Relaxed crystal structures

BaGa2SnSe6 (P1), relaxed in r2SCAN:
{"group": "P1", "cell": {"a": 6.633, "b": 6.679, "c": 6.809, "alpha": 98.33, "beta": 102.25, "gamma": 99.19}, "sites": [["Ba", "1a", 0, 0, 0], ["Sn", "1a", 0.1886, 0.4434, 0.5716], ["Ga", "1a", 0.6068, 0.1468, 0.4151], ["Ga", "1a", 0.4716, 0.5814, 0.1554], ["Se", "1a", 0.4215, 0.7333, 0.8486], ["Se", "1a", 0.8559, 0.3786, 0.702], ["Se", "1a", 0.7453, 0.8364, 0.3869], ["Se", "1a", 0.5481, 0.2435, 0.0863], ["Se", "1a", 0.1211, 0.5366, 0.217], ["Se", "1a", 0.2755, 0.0867, 0.5113]]}

BaGa2SnSe6 (P1), no spin, relaxed in r2SCAN:
{"group": "P1", "cell": {"a": 13.516, "b": 6.673, "c": 6.715, "alpha": 99.47, "beta": 99.88, "gamma": 100.96}, "sites": [["Ba", "1a", 0, 0, 0], ["Ba", "1a", 0.56, 0.0082, 0.0254], ["Sn", "1a", 0.1138, 0.4669, 0.593], ["Ga", "1a", 0.6283, 0.4578, 0.6026], ["Sn", "1a", 0.3353, 0.1902, 0.4471], ["Ga", "1a", 0.8245, 0.1699, 0.458], ["Ga", "1a", 0.2556, 0.6085, 0.1645], ["Ga", "1a", 0.7599, 0.5989, 0.1861], ["Se", "1a", 0.2385, 0.7558, 0.8589], ["Se", "1a", 0.7398, 0.7329, 0.8714], ["Se", "1a", 0.4715, 0.4199, 0.7454], ["Se", "1a", 0.9524, 0.4108, 0.7392], ["Se", "1a", 0.3994, 0.8543, 0.393], ["Se", "1a", 0.8957, 0.8651, 0.4206], ["Se", "1a", 0.2973, 0.2746, 0.0916], ["Se", "1a", 0.8085, 0.2679, 0.1291], ["Se", "1a", 0.0849, 0.5561, 0.2382], ["Se", "1a", 0.5924, 0.5412, 0.2673], ["Se", "1a", 0.1546, 0.105, 0.5301], ["Se", "1a", 0.6616, 0.115, 0.5574]]}

Ga2TeSe2 (Cc), relaxed in r2SCAN:
{"group": "Cc", "cell": {"a": 6.814, "b": 12.378, "c": 6.969, "beta": 109.22}, "sites": [["Ga", "4a", 0, 0.4074, 0], ["Ga", "4a", 0.0343, 0.7535, 0.0187], ["Se", "4a", 0.1361, 0.0917, 0.3785], ["Te", "4a", 0.1806, 0.4217, 0.3976], ["Se", "4a", 0.1481, 0.7566, 0.3959]]}

InGaSe3 (Cc), relaxed in r2SCAN:
{"group": "Cc", "cell": {"a": 6.908, "b": 12.248, "c": 6.827, "beta": 105.71}, "sites": [["Ga", "4a", 0, 0.4194, 0], ["In", "4a", 0.0319, 0.7532, 0.0072], ["Se", "4a", 0.151, 0.0751, 0.369], ["Se", "4a", 0.1604, 0.4281, 0.37], ["Se", "4a", 0.1345, 0.7526, 0.4069]]}

InGa3Se6 (P1), relaxed in r2SCAN:
{"group": "P1", "cell": {"a": 6.9, "b": 6.935, "c": 6.75, "alpha": 98.2, "beta": 98.43, "gamma": 120.98}, "sites": [["In", "1a", 0.28, 0.784, 0.005], ["Ga", "1a", 0.7857, 0.2791, 0.5073], ["Ga", "1a", 0.5821, 0.411, -0.0028], ["Ga", "1a", 0.4243, 0.5837, 0.504], ["Se", "1a", 0.0574, 0.2325, 0.3688], ["Se", "1a", 0.2135, 0.0694, 0.8646], ["Se", "1a", 0.7362, 0.5709, 0.3779], ["Se", "1a", 0.6015, 0.7371, 0.8793], ["Se", "1a", 0.4031, 0.9047, 0.4118], ["Se", "1a", 0.8852, 0.3694, 0.8864]]}

InGaSe2S (Cc), relaxed in r2SCAN:
{"group": "Cc", "cell": {"a": 6.857, "b": 12.059, "c": 6.663, "beta": 104.63}, "sites": [["Ga", "4a", 0, 0.4237, 0], ["In", "4a", 0.0316, 0.7506, 0.9995], ["Se", "4a", 0.1512, 0.0738, 0.3623], ["S", "4a", 0.142, 0.4292, 0.3598], ["Se", "4a", 0.1334, 0.7511, 0.4048]]}

InGa3Se6 (P1), relaxed in r2SCAN:
{"group": "P1", "cell": {"a": 6.88, "b": 6.9, "c": 6.846, "alpha": 99.48, "beta": 99.96, "gamma": 120.33}, "sites": [["In", "1a", 0.5875, 0.4125, 0], ["Ga", "1a", 0.4184, 0.5928, 0.5034], ["Ga", "1a", 0.2805, 0.7784, -0.0003], ["Ga", "1a", 0.7913, 0.282, 0.5067], ["Se", "1a", 0.0553, 0.2298, 0.3641], ["Se", "1a", 0.1971, 0.0233, 0.8584], ["Se", "1a", 0.7444, 0.586, 0.4069], ["Se", "1a", 0.5875, 0.7574, 0.8826], ["Se", "1a", 0.3987, 0.9035, 0.3839], ["Se", "1a", 0.92, 0.3796, 0.8862]]}

InGa3Se6 (P31), relaxed in r2SCAN:
{"group": "P3_1", "cell": {"a": 6.882, "c": 19.388}, "sites": [["In", "3a", 0.3294, 0.9943, 0.163], ["Ga", "3a", 0.3462, 0.3438, 0.3251], ["Ga", "3a", 0.024, 0.3616, 0.1584], ["Ga", "3a", 0.6746, 0.0312, 0.3221], ["Se", "3a", 0.3499, -0.0156, 0.0267], ["Se", "3a", 0.3703, 0.381, 0.1983], ["Se", "3a", 1.0139, 0.3201, 0.0317], ["Se", "3a", 0.7057, 1.0009, 0.1968], ["Se", "3a", 0.6723, 0.6509, 1.0304], ["Se", "3a", 0.9792, 0.6497, 0.2036]]}

InGa3Se6 (P1), relaxed in r2SCAN:
{"group": "P1", "cell": {"a": 6.939, "b": 6.89, "c": 7.515, "alpha": 116.93, "beta": 115.74, "gamma": 59.87}, "sites": [["In", "1a", 0.042, 0.208, 0.385], ["Ga", "1a", 0.4151, 0.5128, 0.3919], ["Ga", "1a", 0.2373, 0.0072, 0.8802], ["Ga", "1a", 0.5474, 0.3844, 0.8901], ["Se", "1a", 0.914, 0.06, 0.9806], ["Se", "1a", 0.2578, 0.3978, 0.0082], ["Se", "1a", 0.5822, 0.7504, 0.0402], ["Se", "1a", 0.0913, 0.8725, 0.5024], ["Se", "1a", 0.4564, 0.214, 0.5114], ["Se", "1a", 0.7506, 0.591, 0.5408]]}
